Relaxed structures from a DFT study of Hacac adsorbed on Mo(321)

They can include metastable forms and reference structures, such as a clean host or a free molecule. Learned potentials proposed many of the starting structures, and made any amorphous part.

A slab (C5H8Mo66O2), relaxed in rev-vdW-DF2 with the first 30 atoms held:
81
Lattice="9.9571 0 0 -1.9914 11.1768 0 0 0 25" pbc="T T F"
Mo 0 0 6
Mo 7.966 1.863 6
Mo 5.974 3.726 6
Mo 3.983 5.588 6
Mo 1.991 7.451 6
Mo 0 9.314 6
Mo 2.987 0.532 6.841
Mo 0.996 2.395 6.841
Mo 8.961 4.258 6.841
Mo 6.97 6.121 6.841
Mo 4.978 7.983 6.841
Mo 2.987 9.846 6.841
Mo 5.974 1.065 7.683
Mo 3.983 2.927 7.683
Mo 1.991 4.79 7.683
Mo 0 6.653 7.683
Mo 7.966 8.516 7.683
Mo 5.974 10.379 7.683
Mo 8.961 1.597 8.525
Mo 6.97 3.46 8.525
Mo 4.978 5.322 8.525
Mo 2.987 7.185 8.525
Mo 0.996 9.048 8.525
Mo -0.996 10.911 8.525
Mo 3.983 0.266 9.366
Mo 1.991 2.129 9.366
Mo 0 3.992 9.366
Mo 7.966 5.854 9.366
Mo 5.974 7.717 9.366
Mo 3.983 9.58 9.366
Mo 6.99 0.795 10.215
Mo 5.002 2.66 10.214
Mo 3.011 4.521 10.217
Mo 1.02 6.388 10.219
Mo -0.979 8.24 10.219
Mo 6.984 10.101 10.224
Mo 0.037 1.301 11.065
Mo 8.002 3.16 11.068
Mo 6.019 5.036 11.066
Mo 4.024 6.894 11.074
Mo 2.033 8.76 11.07
Mo 0.037 10.611 11.064
Mo 3.017 1.845 11.895
Mo 1.033 3.709 11.901
Mo -0.959 5.569 11.889
Mo 6.988 7.455 11.939
Mo 4.989 9.321 11.89
Mo 3.004 11.171 11.869
Mo 7.973 0.478 12.782
Mo 5.992 2.368 12.766
Mo 4.012 4.245 12.765
Mo 2.01 6.108 12.771
Mo 0.006 7.958 12.788
Mo 7.979 9.834 12.758
Mo 0.954 1.08 13.465
Mo 8.935 2.941 13.478
Mo 6.964 4.814 13.474
Mo 4.958 6.663 13.462
Mo 2.995 8.579 13.468
Mo 0.98 10.407 13.469
Mo 3.926 1.585 14.194
Mo 1.963 3.426 14.219
Mo -0.023 5.276 14.224
Mo 7.979 7.115 14.293
Mo 4.022 10.88 14.312
Mo 5.86 9.056 14.433
O 7.269 8.181 15.967
H 9.069 0.775 16.241
H 6.025 5.775 16.264
C 5.616 10.368 16.324
O 6.449 0.102 16.439
H 6.791 1.02 16.47
C 6.022 7.921 16.477
C 5.21 9.038 16.712
H 7.731 10.37 16.712
C 6.869 11.038 16.823
C 5.701 6.549 16.979
H 4.186 8.871 17.057
H 4.622 6.437 17.153
H 8.754 0.123 17.893
H 6.232 6.372 17.931

A slab (C5H8Mo66O2), relaxed in rev-vdW-DF2 with the first 30 atoms held:
81
Lattice="9.9571 0 0 -1.9914 11.1768 0 0 0 25" pbc="T T F"
Mo 0 0 6
Mo 7.966 1.863 6
Mo 5.974 3.726 6
Mo 3.983 5.588 6
Mo 1.991 7.451 6
Mo 0 9.314 6
Mo 2.987 0.532 6.841
Mo 0.996 2.395 6.841
Mo 8.961 4.258 6.841
Mo 6.97 6.121 6.841
Mo 4.978 7.983 6.841
Mo 2.987 9.846 6.841
Mo 5.974 1.065 7.683
Mo 3.983 2.927 7.683
Mo 1.991 4.79 7.683
Mo 0 6.653 7.683
Mo 7.966 8.516 7.683
Mo 5.974 10.379 7.683
Mo 8.961 1.597 8.525
Mo 6.97 3.46 8.525
Mo 4.978 5.322 8.525
Mo 2.987 7.185 8.525
Mo 0.996 9.048 8.525
Mo -0.996 10.911 8.525
Mo 3.983 0.266 9.366
Mo 1.991 2.129 9.366
Mo 0 3.992 9.366
Mo 7.966 5.854 9.366
Mo 5.974 7.717 9.366
Mo 3.983 9.58 9.366
Mo 6.988 0.79 10.217
Mo 5 2.654 10.217
Mo 3.005 4.502 10.219
Mo 1.019 6.388 10.211
Mo -0.975 8.248 10.212
Mo 6.992 10.11 10.219
Mo 0.033 1.312 11.03
Mo 8.005 3.165 11.069
Mo 6.01 5.032 11.069
Mo 4.02 6.887 11.061
Mo 2.014 8.786 11.082
Mo 0.035 10.628 11.069
Mo 3.017 1.82 11.946
Mo 1.01 3.718 11.869
Mo -0.951 5.572 11.887
Mo 7.007 7.421 11.893
Mo 5.023 9.287 11.896
Mo 3.032 11.163 11.909
Mo 0.022 7.974 12.739
Mo 8 9.833 12.729
Mo 8.007 0.519 12.761
Mo 6.013 2.387 12.78
Mo 3.987 4.22 12.775
Mo 2.03 6.102 12.775
Mo 1.007 1.118 13.54
Mo 8.958 2.976 13.456
Mo 6.943 4.831 13.485
Mo 4.949 6.644 13.489
Mo 3.025 8.542 13.451
Mo 0.973 10.408 13.752
Mo 0.011 5.292 14.214
Mo 7.935 7.161 14.205
Mo 5.976 9.002 14.201
Mo 4.014 10.891 14.217
Mo 4.034 1.572 14.263
Mo 1.966 3.498 14.322
C 1.58 0.193 15.661
O 0.532 9.249 15.72
C 1.516 1.643 15.838
H 1.354 8.708 15.813
O 2.76 2.332 15.884
C 0.839 10.648 15.918
H -1.335 10.836 15.927
H 9.492 1.709 16.688
H 0.407 3.259 16.777
C 0.522 2.165 16.854
H 2.65 10.324 17.039
C 1.705 10.89 17.124
H 3.939 0.777 17.238
H 0.862 1.926 17.878
H 1.18 10.554 18.039

A slab (C5H8Mo66O2), relaxed in rev-vdW-DF2 with the first 30 atoms held:
81
Lattice="9.9571 0 0 -1.9914 11.1768 0 0 0 25" pbc="T T F"
Mo 0 0 6
Mo 7.966 1.863 6
Mo 5.974 3.726 6
Mo 3.983 5.588 6
Mo 1.991 7.451 6
Mo 0 9.314 6
Mo 2.987 0.532 6.841
Mo 0.996 2.395 6.841
Mo 8.961 4.258 6.841
Mo 6.97 6.121 6.841
Mo 4.978 7.983 6.841
Mo 2.987 9.846 6.841
Mo 5.974 1.065 7.683
Mo 3.983 2.927 7.683
Mo 1.991 4.79 7.683
Mo 0 6.653 7.683
Mo 7.966 8.516 7.683
Mo 5.974 10.379 7.683
Mo 8.961 1.597 8.525
Mo 6.97 3.46 8.525
Mo 4.978 5.322 8.525
Mo 2.987 7.185 8.525
Mo 0.996 9.048 8.525
Mo -0.996 10.911 8.525
Mo 3.983 0.266 9.366
Mo 1.991 2.129 9.366
Mo 0 3.992 9.366
Mo 7.966 5.854 9.366
Mo 5.974 7.717 9.366
Mo 3.983 9.58 9.366
Mo 6.992 0.79 10.214
Mo 4.997 2.646 10.215
Mo 3.008 4.525 10.213
Mo 1.017 6.389 10.214
Mo -0.984 8.248 10.224
Mo 6.987 10.108 10.225
Mo 2.007 8.767 11.021
Mo 0.032 10.619 11.039
Mo 0.046 1.302 11.073
Mo 8.008 3.166 11.068
Mo 6.008 5.034 11.063
Mo 4.012 6.911 11.082
Mo 3.001 1.845 11.872
Mo 1.042 3.719 11.892
Mo -0.959 5.562 11.898
Mo 7.009 7.436 11.906
Mo 5.015 9.305 11.922
Mo 3.01 11.15 11.923
Mo 0.025 7.967 12.747
Mo 8.011 0.518 12.793
Mo 5.977 2.358 12.768
Mo 4.012 4.225 12.767
Mo 2.019 6.125 12.785
Mo 8.015 9.831 12.78
Mo 1.003 1.117 13.464
Mo 8.929 2.958 13.485
Mo 6.936 4.798 13.478
Mo 4.981 6.642 13.482
Mo 2.962 8.507 13.578
Mo 1.051 10.414 13.556
Mo 1.995 3.434 14.216
Mo -0.043 5.3 14.214
Mo 7.958 7.149 14.215
Mo 5.971 9.002 14.244
Mo 3.977 1.629 14.324
Mo 4.079 10.982 14.272
C 1.9 9.362 15.626
C 3.177 8.623 15.747
C 1.634 10.802 15.812
O 4.755 0.495 15.9
H 1.051 8.748 15.948
O 4.379 9.486 15.994
H 2.372 6.765 16.452
H 4.143 6.862 16.549
C 3.212 7.438 16.678
H -0.336 10.546 16.66
H 2.28 1.032 16.766
C 0.569 11.146 16.835
H 4.364 9.907 16.886
H 3.131 7.754 17.738
H 0.939 10.948 17.859

A slab (C5H8Mo66O2), relaxed in rev-vdW-DF2 with the first 30 atoms held:
81
Lattice="9.9571 0 0 -1.9914 11.1768 0 0 0 25" pbc="T T F"
Mo 0 0 6
Mo 7.966 1.863 6
Mo 5.974 3.726 6
Mo 3.983 5.588 6
Mo 1.991 7.451 6
Mo 0 9.314 6
Mo 2.987 0.532 6.841
Mo 0.996 2.395 6.841
Mo 8.961 4.258 6.841
Mo 6.97 6.121 6.841
Mo 4.978 7.983 6.841
Mo 2.987 9.846 6.841
Mo 5.974 1.065 7.683
Mo 3.983 2.927 7.683
Mo 1.991 4.79 7.683
Mo 0 6.653 7.683
Mo 7.966 8.516 7.683
Mo 5.974 10.379 7.683
Mo 8.961 1.597 8.525
Mo 6.97 3.46 8.525
Mo 4.978 5.322 8.525
Mo 2.987 7.185 8.525
Mo 0.996 9.048 8.525
Mo -0.996 10.911 8.525
Mo 3.983 0.266 9.366
Mo 1.991 2.129 9.366
Mo 0 3.992 9.366
Mo 7.966 5.854 9.366
Mo 5.974 7.717 9.366
Mo 3.983 9.58 9.366
Mo 6.995 0.801 10.214
Mo 5.004 2.661 10.221
Mo 3.008 4.519 10.214
Mo 1.016 6.371 10.22
Mo -0.976 8.236 10.221
Mo 6.995 10.113 10.212
Mo 6.003 5.039 11.039
Mo 0.031 1.315 11.073
Mo 8.001 3.193 11.091
Mo 4.019 6.887 11.07
Mo 2.034 8.749 11.064
Mo 0.035 10.617 11.064
Mo 3.027 1.835 11.892
Mo 1.035 3.704 11.904
Mo 6.973 7.439 11.862
Mo 5.019 9.306 11.894
Mo 3.029 11.15 11.891
Mo -0.97 5.58 11.95
Mo 6.006 2.376 12.74
Mo 0.037 7.968 12.746
Mo 8 0.534 12.779
Mo 4.009 4.244 12.766
Mo 2.01 6.097 12.795
Mo 8.004 9.798 12.767
Mo 0.982 1.088 13.491
Mo 9.001 2.917 13.546
Mo 4.966 6.689 13.467
Mo 2.957 8.547 13.479
Mo 0.97 10.38 13.475
Mo 6.951 4.837 13.566
Mo 3.975 1.542 14.203
Mo 2.029 3.421 14.219
Mo 5.964 9.032 14.228
Mo 3.944 10.879 14.212
Mo 0.035 5.28 14.288
Mo 7.85 7.23 14.352
O 8.66 3.644 15.689
C 7.253 4.117 15.671
H 6.457 2.127 15.94
O -0.642 6.49 15.864
C 7.101 5.5 16.131
C 6.39 3.124 16.409
H 5.336 3.443 16.375
C 8.062 6.504 16.424
H 8.883 3.131 16.498
H 6.114 5.71 16.555
H 8.323 8.488 17.226
H 6.689 3.043 17.475
C 7.874 7.525 17.512
H 6.808 7.674 17.732
H 8.375 7.183 18.436

A slab (C5H8Mo66O2), relaxed in rev-vdW-DF2 with the first 30 atoms held:
81
Lattice="9.9571 0 0 -1.9914 11.1768 0 0 0 25" pbc="T T F"
Mo 0 0 6
Mo 7.966 1.863 6
Mo 5.974 3.726 6
Mo 3.983 5.588 6
Mo 1.991 7.451 6
Mo 0 9.314 6
Mo 2.987 0.532 6.841
Mo 0.996 2.395 6.841
Mo 8.961 4.258 6.841
Mo 6.97 6.121 6.841
Mo 4.978 7.983 6.841
Mo 2.987 9.846 6.841
Mo 5.974 1.065 7.683
Mo 3.983 2.927 7.683
Mo 1.991 4.79 7.683
Mo 0 6.653 7.683
Mo 7.966 8.516 7.683
Mo 5.974 10.379 7.683
Mo 8.961 1.597 8.525
Mo 6.97 3.46 8.525
Mo 4.978 5.322 8.525
Mo 2.987 7.185 8.525
Mo 0.996 9.048 8.525
Mo -0.996 10.911 8.525
Mo 3.983 0.266 9.366
Mo 1.991 2.129 9.366
Mo 0 3.992 9.366
Mo 7.966 5.854 9.366
Mo 5.974 7.717 9.366
Mo 3.983 9.58 9.366
Mo 6.989 0.794 10.214
Mo 5.001 2.661 10.213
Mo 3.011 4.522 10.216
Mo 1.019 6.389 10.218
Mo -0.978 8.241 10.22
Mo 6.984 10.101 10.226
Mo 0.037 1.301 11.065
Mo 8.003 3.159 11.068
Mo 6.018 5.036 11.066
Mo 4.023 6.895 11.071
Mo 2.032 8.762 11.071
Mo 0.036 10.613 11.065
Mo 3.015 1.846 11.895
Mo 1.032 3.708 11.902
Mo -0.959 5.569 11.889
Mo 6.991 7.454 11.937
Mo 4.989 9.325 11.896
Mo 3.005 11.175 11.87
Mo 7.977 0.479 12.783
Mo 5.992 2.359 12.76
Mo 4.011 4.242 12.764
Mo 2.012 6.109 12.77
Mo 0.005 7.96 12.79
Mo 7.971 9.832 12.764
Mo 0.956 1.08 13.468
Mo 8.934 2.939 13.478
Mo 6.964 4.813 13.467
Mo 4.956 6.67 13.458
Mo 2.987 8.583 13.464
Mo 0.974 10.412 13.474
Mo 3.928 1.588 14.192
Mo 1.962 3.428 14.221
Mo -0.02 5.281 14.222
Mo 7.993 7.124 14.289
Mo 4.02 10.886 14.328
Mo 5.837 9.026 14.434
O 7.282 8.211 15.972
H 6.392 5.682 16.319
C 5.349 10.212 16.375
H 8.534 0.82 16.468
C 6.077 7.814 16.477
O 4.118 11.016 16.512
C 5.124 8.814 16.689
H 7.449 10.492 16.743
H 3.399 10.484 16.911
C 6.499 11.005 16.942
C 5.906 6.414 16.982
H 4.125 8.481 16.997
H 4.842 6.152 17.071
H 6.372 6.329 17.98
H 6.38 11.128 18.034
